Relaxed structures from a DFT study of Cr on Ga's site at the As core of the 30° Shockley partial in GaAs (F-43m)

They can include metastable forms and reference structures, such as a clean host or a free molecule. Learned potentials proposed many of the starting structures, and made any amorphous part.

The defect in the dipole's cell (As288CrGa287, net moment 3 μB), relaxed in r2SCAN:
576
Lattice="21.4436 -19.6645 0.9696 20.3312 19.6645 -0.8532 0 0 16.0337" pbc="T T T"
As 12.489 9.389 -0.357
Ga 28.723 10.226 -0.287
As 17.2 6.133 -0.178
As 24.153 6.122 -0.151
Ga 26.459 6.936 -0.206
As 19.492 9.395 -0.162
As 26.427 9.388 -0.21
Ga 14.827 10.205 -0.231
Ga 21.808 10.208 -0.158
As 14.852 12.668 -0.205
Ga 24.117 13.48 -0.152
As 21.917 2.851 -0.067
Ga 17.271 3.682 -0.108
Ga 24.221 3.669 -0.096
Ga 19.52 6.942 -0.147
As 21.808 12.663 -0.124
Ga 17.185 13.484 -0.132
As 24.141 15.935 -0.079
Ga 22.027 0.399 0.05
As 17.25 15.94 -0.048
Ga 19.581 16.776 -0.022
Ga 15.219 0.418 0.067
Ga 26.862 -2.86 0.238
As 12.973 -0.453 0.156
Ga 12.987 -2.914 0.296
As 31.643 -3.589 0.395
Ga 10.729 -6.299 0.472
Ga 31.623 -6.071 0.496
As 10.756 -3.889 0.48
As 8.392 -7.005 0.595
Ga 6.104 -2.894 0.715
Ga 33.999 -2.809 0.86
As 6.147 -0.418 0.853
Ga 3.906 0.443 0.956
As 41.223 -0.425 1.094
Ga 38.934 0.411 1.157
As 4.226 2.885 1.184
Ga 6.595 3.689 1.215
As 34.161 -0.367 1.277
As 6.636 6.145 1.353
Ga 34.488 3.747 1.504
As 34.525 6.19 1.534
Ga 8.994 6.902 1.531
Ga 11.33 10.247 1.618
As 11.537 2.802 1.708
As 32.189 2.994 1.674
As 13.7 6.122 1.73
Ga 29.908 6.996 1.671
As 29.891 9.436 1.693
As 9.598 -0.603 1.776
Ga 27.68 3.677 1.85
As 27.623 6.134 1.79
Ga 16.022 6.947 1.811
As 16.004 9.402 1.788
As 22.964 9.39 1.843
Ga 18.329 10.214 1.839
Ga 25.273 10.203 1.803
As 25.266 12.656 1.833
As 18.442 2.858 1.923
As 25.384 2.854 1.912
Ga 13.813 3.667 1.864
Ga 20.752 3.671 1.926
As 20.684 6.124 1.865
Ga 22.996 6.937 1.854
As 18.341 12.67 1.874
Ga 20.661 13.488 1.892
As 30.043 -0.411 1.955
Ga 25.521 0.401 2.011
As 20.711 15.944 1.974
Ga 23.027 16.776 1.954
As 16.283 -0.416 2.125
As 23.22 -0.42 2.052
Ga 11.801 0.395 2.111
Ga 18.58 0.409 2.079
As 18.727 -16.789 2.206
Ga 21.038 -15.957 2.17
As 21.103 -13.502 2.247
As 21.043 -3.685 2.194
Ga 16.411 -2.867 2.224
Ga 23.356 -2.871 2.194
Ga 16.496 -12.668 2.31
Ga 23.423 -12.684 2.253
As 16.5 -10.218 2.335
As 23.448 -10.228 2.285
Ga 18.809 -9.404 2.289
Ga 25.773 -9.415 2.327
As 18.788 -6.952 2.276
As 25.766 -6.958 2.305
Ga 21.1 -6.138 2.258
As 14.118 -3.703 2.314
As 28.052 -3.683 2.285
Ga 30.373 -2.824 2.321
Ga 14.156 -6.156 2.355
Ga 28.093 -6.139 2.377
Ga 9.56 -2.995 2.413
Ga 32.169 0.654 2.376
As 30.455 -10.276 2.473
Ga 11.876 -9.439 2.466
As 11.861 -6.995 2.497
As 32.793 -6.94 2.535
Ga 7.236 -6.196 2.613
As 7.255 -3.75 2.666
Ga 7.501 0.424 2.741
Ga 35.135 -6.153 2.757
As 35.19 -3.695 2.841
Ga 37.546 -2.891 2.935
As 2.836 -0.423 2.967
Ga 0.551 0.421 3.029
As 37.789 -0.437 3.143
Ga 35.506 0.365 3.242
As 7.819 2.839 3.225
As 35.615 2.855 3.458
Ga 10.213 3.577 3.601
As 10.172 6.065 3.587
Ga 33.378 6.99 3.559
Ga 31.082 3.846 3.688
As 31.049 6.261 3.678
Ga 12.499 6.928 3.701
As 12.497 9.403 3.651
Ga 28.737 10.225 3.717
As 28.841 2.859 3.842
As 17.198 6.127 3.833
Ga 26.466 6.948 3.8
As 19.493 9.395 3.846
As 26.433 9.399 3.797
Ga 14.829 10.22 3.778
As 14.848 12.682 3.806
As 14.977 2.85 3.896
As 21.922 2.854 3.941
Ga 17.287 3.674 3.921
Ga 24.223 3.67 3.912
As 24.162 6.124 3.856
Ga 19.518 6.941 3.863
Ga 21.811 10.212 3.851
As 21.819 12.668 3.883
Ga 17.18 13.488 3.881
Ga 24.132 13.489 3.855
As 24.184 15.949 3.926
Ga 22.064 0.403 4.048
Ga 28.914 0.378 3.98
As 17.234 15.944 3.972
Ga 19.562 16.775 3.991
As 19.77 -0.417 4.073
As 26.628 -0.424 4.059
Ga 15.074 0.405 4.108
As 22.189 -16.782 4.163
Ga 17.575 -15.963 4.227
Ga 24.52 -15.951 4.171
As 17.578 -3.689 4.225
As 24.53 -3.693 4.222
Ga 19.88 -2.869 4.191
As 12.752 -0.446 4.226
As 17.637 -13.503 4.296
As 24.584 -13.497 4.259
Ga 19.947 -12.682 4.259
Ga 26.918 -12.687 4.32
As 19.963 -10.226 4.29
As 26.95 -10.226 4.344
Ga 22.28 -9.41 4.286
As 15.327 -6.962 4.344
As 22.264 -6.956 4.271
Ga 17.631 -6.141 4.283
Ga 24.585 -6.145 4.294
Ga 12.947 -2.891 4.314
Ga 26.849 -2.869 4.254
As 13.048 -10.239 4.437
Ga 15.348 -9.41 4.351
As 29.301 -6.944 4.404
As 31.659 -3.588 4.399
Ga 29.288 -9.422 4.453
Ga 10.671 -6.139 4.489
Ga 31.629 -6.071 4.5
As 10.64 -3.659 4.503
As 8.384 -6.99 4.602
Ga 6.173 -2.897 4.717
As 6.42 -0.432 4.81
Ga 34.04 -2.848 4.853
Ga 4.093 0.419 4.93
Ga 32.255 0.649 4.859
As 41.153 -0.424 5.122
Ga 38.865 0.415 5.197
As 4.258 2.875 5.186
Ga 6.61 3.68 5.231
As 34.379 -0.433 5.272
As 6.649 6.14 5.354
Ga 34.508 3.753 5.482
As 34.533 6.194 5.542
Ga 8.991 6.924 5.549
As 32.226 2.974 5.637
Ga 11.33 10.254 5.625
As 11.397 2.784 5.733
As 13.681 6.113 5.741
Ga 29.903 7.005 5.709
As 29.889 9.443 5.713
Ga 13.735 3.651 5.838
Ga 27.671 3.682 5.829
As 27.618 6.138 5.799
Ga 16.013 6.936 5.819
As 16 9.394 5.793
Ga 18.326 10.208 5.846
Ga 25.271 10.198 5.813
As 25.258 12.648 5.847
As 30.244 -0.354 5.948
As 18.457 2.856 5.941
As 25.377 2.854 5.923
Ga 20.763 3.672 5.94
As 20.686 6.124 5.873
Ga 22.997 6.935 5.86
As 22.962 9.387 5.851
As 18.344 12.664 5.878
Ga 20.663 13.487 5.895
Ga 23.034 16.782 5.946
As 20.718 15.943 5.971
As 16.312 -0.424 6.081
As 23.194 -0.423 6.081
Ga 18.602 0.407 6.054
Ga 25.484 0.4 6.05
As 18.716 -16.786 6.215
Ga 21.033 -15.955 6.178
As 21.039 -3.686 6.21
Ga 16.415 -2.875 6.221
Ga 23.351 -2.873 6.207
As 21.1 -13.499 6.255
Ga 16.501 -12.664 6.316
Ga 23.42 -12.677 6.262
As 16.501 -10.214 6.349
As 23.449 -10.221 6.292
Ga 18.81 -9.402 6.301
Ga 25.777 -9.408 6.336
As 18.786 -6.95 6.291
As 25.775 -6.949 6.312
Ga 21.098 -6.138 6.27
As 14.123 -3.711 6.299
As 28.077 -3.665 6.287
Ga 30.402 -2.787 6.319
Ga 11.634 0.384 6.289
Ga 11.876 -9.442 6.442
As 11.865 -7.001 6.439
Ga 14.162 -6.162 6.353
Ga 28.106 -6.128 6.381
As 30.454 -10.264 6.486
As 32.79 -6.935 6.547
Ga 7.228 -6.211 6.632
Ga 9.525 -3.006 6.628
As 7.226 -3.77 6.712
Ga 35.13 -6.148 6.777
As 35.175 -3.689 6.878
As 2.87 -0.415 6.904
Ga 7.353 0.438 6.941
Ga 37.526 -2.878 6.955
Ga 0.58 0.422 6.984
As 37.705 -0.419 7.197
As 9.518 -0.613 7.259
Ga 35.41 0.443 7.331
As 7.76 2.858 7.269
As 35.597 2.901 7.476
Ga 10.148 3.606 7.643
As 10.155 6.083 7.603
Ga 33.371 6.995 7.566
Ga 31.086 3.728 7.674
As 31.069 6.181 7.676
Ga 12.49 6.933 7.713
As 12.495 9.406 7.658
Ga 28.723 10.225 7.729
As 28.815 2.883 7.84
As 17.198 6.133 7.84
Ga 26.459 6.936 7.812
As 26.427 9.388 7.807
Ga 14.83 10.215 7.785
As 14.856 12.675 7.811
Ga 29.002 0.438 7.913
As 14.95 2.853 7.878
Ga 17.264 3.683 7.915
Ga 24.223 3.669 7.925
As 24.153 6.121 7.867
Ga 19.518 6.941 7.87
As 19.49 9.394 7.855
Ga 21.806 10.207 7.859
As 21.806 12.662 7.893
Ga 17.187 13.487 7.884
Ga 24.115 13.478 7.864
As 24.137 15.932 7.937
As 26.702 -0.413 8.035
As 21.919 2.85 7.958
As 17.251 15.943 7.968
Ga 19.581 16.777 7.993
As 19.727 -0.416 8.095
Ga 15.217 0.415 8.086
Ga 22.029 0.398 8.07
As 22.192 -16.783 8.162
Ga 17.574 -15.958 8.239
Ga 24.523 -15.954 8.165
As 17.562 -3.685 8.24
As 24.542 -3.685 8.227
Ga 19.867 -2.867 8.203
As 12.971 -0.453 8.18
As 17.636 -13.5 8.306
As 24.586 -13.499 8.258
Ga 19.946 -12.68 8.268
Ga 26.921 -12.694 8.322
As 19.967 -10.224 8.298
Ga 22.283 -9.407 8.294
As 22.271 -6.953 8.278
Ga 17.619 -6.138 8.295
Ga 24.592 -6.139 8.3
Ga 12.987 -2.914 8.316
Ga 26.863 -2.862 8.253
As 13.027 -10.219 8.447
As 26.95 -10.23 8.35
Ga 15.336 -9.408 8.363
As 15.311 -6.955 8.36
As 29.295 -6.939 8.416
As 31.643 -3.587 8.411
Ga 29.284 -9.413 8.462
Ga 10.73 -6.303 8.489
Ga 31.624 -6.069 8.512
As 10.757 -3.894 8.498
As 8.392 -7.006 8.611
Ga 6.1 -2.899 8.732
Ga 34 -2.808 8.877
As 6.138 -0.424 8.867
Ga 3.899 0.444 8.973
As 41.222 -0.424 9.108
Ga 38.932 0.411 9.171
As 4.214 2.887 9.205
As 34.162 -0.366 9.294
Ga 6.576 3.69 9.263
As 6.632 6.148 9.374
Ga 34.488 3.747 9.52
As 34.525 6.19 9.551
Ga 8.978 6.931 9.568
Ga 11.328 10.253 9.635
As 11.418 2.815 9.727
As 32.19 2.995 9.69
As 13.688 6.131 9.746
Ga 29.909 6.996 9.688
As 29.892 9.437 9.71
As 9.578 -0.618 9.785
Ga 13.737 3.676 9.838
As 27.624 6.134 9.807
Ga 16.017 6.945 9.828
As 16 9.401 9.804
Ga 25.271 10.201 9.82
As 25.263 12.653 9.85
As 18.429 2.858 9.945
As 25.387 2.853 9.931
Ga 20.744 3.671 9.947
Ga 27.683 3.677 9.868
As 20.681 6.123 9.883
Ga 22.994 6.935 9.871
As 22.962 9.388 9.86
Ga 18.326 10.212 9.856
As 18.339 12.668 9.891
Ga 20.659 13.486 9.908
As 30.044 -0.411 9.972
Ga 25.523 0.4 10.028
As 20.708 15.942 9.99
Ga 23.023 16.773 9.969
As 16.276 -0.411 10.148
As 23.223 -0.422 10.07
Ga 11.759 0.404 10.109
Ga 18.575 0.41 10.098
As 18.722 -16.789 10.216
Ga 21.03 -15.956 10.177
As 21.045 -3.686 10.212
Ga 16.407 -2.864 10.245
Ga 23.358 -2.872 10.212
As 21.102 -13.501 10.26
Ga 16.497 -12.669 10.326
Ga 23.421 -12.681 10.266
As 23.447 -10.225 10.3
Ga 18.81 -9.405 10.306
Ga 25.772 -9.411 10.341
As 18.789 -6.953 10.294
As 25.766 -6.956 10.32
Ga 21.102 -6.139 10.275
As 14.112 -3.691 10.341
As 28.053 -3.682 10.302
Ga 30.374 -2.824 10.338
As 16.501 -10.218 10.352
Ga 14.153 -6.149 10.377
Ga 28.093 -6.138 10.393
Ga 9.554 -3.006 10.428
Ga 32.17 0.654 10.393
As 30.448 -10.258 10.497
Ga 11.876 -9.438 10.484
As 11.861 -6.995 10.515
As 32.793 -6.936 10.553
Ga 7.234 -6.2 10.63
As 7.249 -3.756 10.683
Ga 35.135 -6.151 10.774
Ga 7.485 0.421 10.755
As 35.19 -3.693 10.859
Ga 37.546 -2.89 10.952
As 2.827 -0.427 10.98
Ga 0.543 0.419 11.044
As 37.79 -0.437 11.159
Ga 35.507 0.365 11.259
As 7.78 2.835 11.259
As 35.615 2.855 11.475
As 10.156 6.076 11.607
Ga 33.379 6.99 11.577
Ga 10.155 3.592 11.66
Ga 31.085 3.847 11.706
As 31.05 6.262 11.696
Ga 12.488 6.929 11.723
As 12.493 9.404 11.669
Ga 28.737 10.225 11.735
As 17.19 6.126 11.849
Ga 26.466 6.947 11.817
As 26.433 9.399 11.814
Ga 14.825 10.219 11.796
As 14.846 12.682 11.823
As 14.91 2.859 11.894
As 28.844 2.86 11.859
Ga 17.245 3.674 11.93
Ga 24.223 3.669 11.928
As 24.161 6.124 11.872
Ga 19.513 6.938 11.879
As 19.49 9.393 11.863
Ga 21.808 10.209 11.868
As 21.816 12.666 11.9
Ga 17.178 13.488 11.898
Ga 24.13 13.486 11.872
As 24.179 15.946 11.942
Ga 28.915 0.378 11.997
As 21.921 2.853 11.956
As 17.233 15.943 11.989
Ga 19.561 16.775 12.009
As 19.769 -0.418 12.089
As 26.63 -0.424 12.077
Ga 15.051 0.416 12.122
Ga 22.064 0.402 12.064
As 22.162 -16.783 12.173
Ga 17.576 -15.964 12.243
Ga 24.481 -15.948 12.17
As 17.578 -3.689 12.242
As 24.532 -3.693 12.239
Ga 19.88 -2.869 12.207
As 12.717 -0.407 12.243
As 17.637 -13.505 12.312
As 24.575 -13.494 12.272
Ga 19.947 -12.684 12.275
Ga 26.907 -12.678 12.334
As 19.964 -10.227 12.307
Ga 22.28 -9.411 12.303
As 22.265 -6.956 12.288
Ga 17.631 -6.141 12.299
Ga 24.586 -6.145 12.311
Ga 12.931 -2.865 12.335
Ga 26.85 -2.869 12.271
As 26.946 -10.219 12.36
Ga 15.348 -9.41 12.368
As 15.327 -6.961 12.361
As 29.298 -6.937 12.425
As 31.66 -3.587 12.418
As 13.049 -10.239 12.455
Ga 29.283 -9.411 12.473
Ga 10.67 -6.137 12.507
Ga 31.629 -6.071 12.519
As 10.633 -3.655 12.522
As 8.384 -6.99 12.62
Ga 6.166 -2.903 12.733
As 6.408 -0.44 12.822
Ga 34.04 -2.847 12.87
Ga 4.08 0.412 12.941
Ga 32.257 0.649 12.876
As 41.152 -0.425 13.14
Ga 38.864 0.414 13.216
As 4.192 2.871 13.183
Ga 6.514 3.681 13.222
As 34.38 -0.433 13.29
As 6.632 6.14 13.362
Ga 34.51 3.752 13.5
As 34.534 6.193 13.56
Ga 8.98 6.916 13.579
Ga 11.325 10.246 13.646
As 32.229 2.974 13.654
Ga 29.903 7.006 13.726
As 29.889 9.443 13.73
As 11.329 2.848 13.815
Ga 27.672 3.682 13.845
As 13.678 6.116 13.759
As 27.618 6.138 13.815
Ga 16.011 6.936 13.838
As 15.998 9.394 13.809
Ga 25.271 10.198 13.83
As 18.444 2.857 13.942
As 25.377 2.854 13.938
Ga 13.702 3.655 13.873
Ga 20.754 3.671 13.949
As 20.684 6.123 13.888
Ga 22.996 6.934 13.876
As 22.962 9.387 13.867
Ga 18.326 10.207 13.864
As 25.258 12.648 13.864
As 18.343 12.663 13.895
Ga 20.663 13.486 13.912
As 30.245 -0.353 13.966
As 20.717 15.942 13.988
Ga 23.033 16.78 13.965
As 16.303 -0.419 14.089
As 23.194 -0.424 14.096
Ga 18.595 0.408 14.066
Ga 25.484 0.4 14.066
As 18.712 -16.787 14.234
Ga 21.027 -15.955 14.197
As 21.04 -3.687 14.226
Ga 16.411 -2.87 14.234
Ga 23.352 -2.874 14.224
As 21.098 -13.5 14.273
Ga 16.503 -12.666 14.333
Ga 23.417 -12.676 14.279
As 23.448 -10.221 14.31
Ga 18.811 -9.404 14.318
As 18.787 -6.952 14.307
As 25.774 -6.948 14.33
Ga 21.099 -6.139 14.287
As 14.118 -3.704 14.309
As 28.076 -3.662 14.307
Ga 30.402 -2.787 14.336
Ga 11.61 0.421 14.331
As 16.503 -10.216 14.364
Ga 25.775 -9.406 14.355
Ga 14.159 -6.158 14.366
Ga 28.104 -6.124 14.401
As 30.447 -10.268 14.505
Ga 11.876 -9.441 14.459
As 11.864 -6.999 14.456
As 32.789 -6.94 14.565
Ga 7.228 -6.21 14.649
Ga 9.521 -2.997 14.647
As 7.225 -3.769 14.728
Ga 35.128 -6.151 14.794
As 35.174 -3.691 14.895
As 2.87 -0.418 14.924
Ga 7.336 0.451 14.943
Ga 37.525 -2.88 14.973
Ga 0.58 0.42 15.004
As 37.706 -0.42 15.216
As 7.715 2.881 15.188
As 9.507 -0.602 15.282
Ga 35.41 0.443 15.35
As 35.599 2.901 15.496
As 10.151 6.004 15.591
Ga 33.371 6.995 15.583
Ga 31.086 3.728 15.691
As 31.07 6.181 15.693
Ga 12.472 6.906 15.734
Cr 10.064 3.509 15.802
Ga 29.001 0.438 15.93
As 14.961 2.856 15.894
As 28.814 2.883 15.857
As 19.726 -0.416 16.106
As 26.701 -0.412 16.052
As 22.185 -16.784 16.184
Ga 24.512 -15.954 16.186
As 24.541 -3.685 16.245
Ga 19.866 -2.867 16.216
Ga 17.577 -15.958 16.261
As 17.636 -13.501 16.325
As 24.583 -13.499 16.276
Ga 19.947 -12.682 16.288
Ga 26.917 -12.695 16.335
As 19.967 -10.225 16.316
Ga 22.283 -9.409 16.313
As 22.271 -6.954 16.296
Ga 17.619 -6.138 16.309
Ga 24.591 -6.139 16.318
As 17.561 -3.685 16.251
As 26.948 -10.231 16.368
Ga 15.336 -9.409 16.377
As 15.311 -6.957 16.371
As 29.294 -6.942 16.435
As 13.028 -10.219 16.463
Ga 29.283 -9.417 16.48
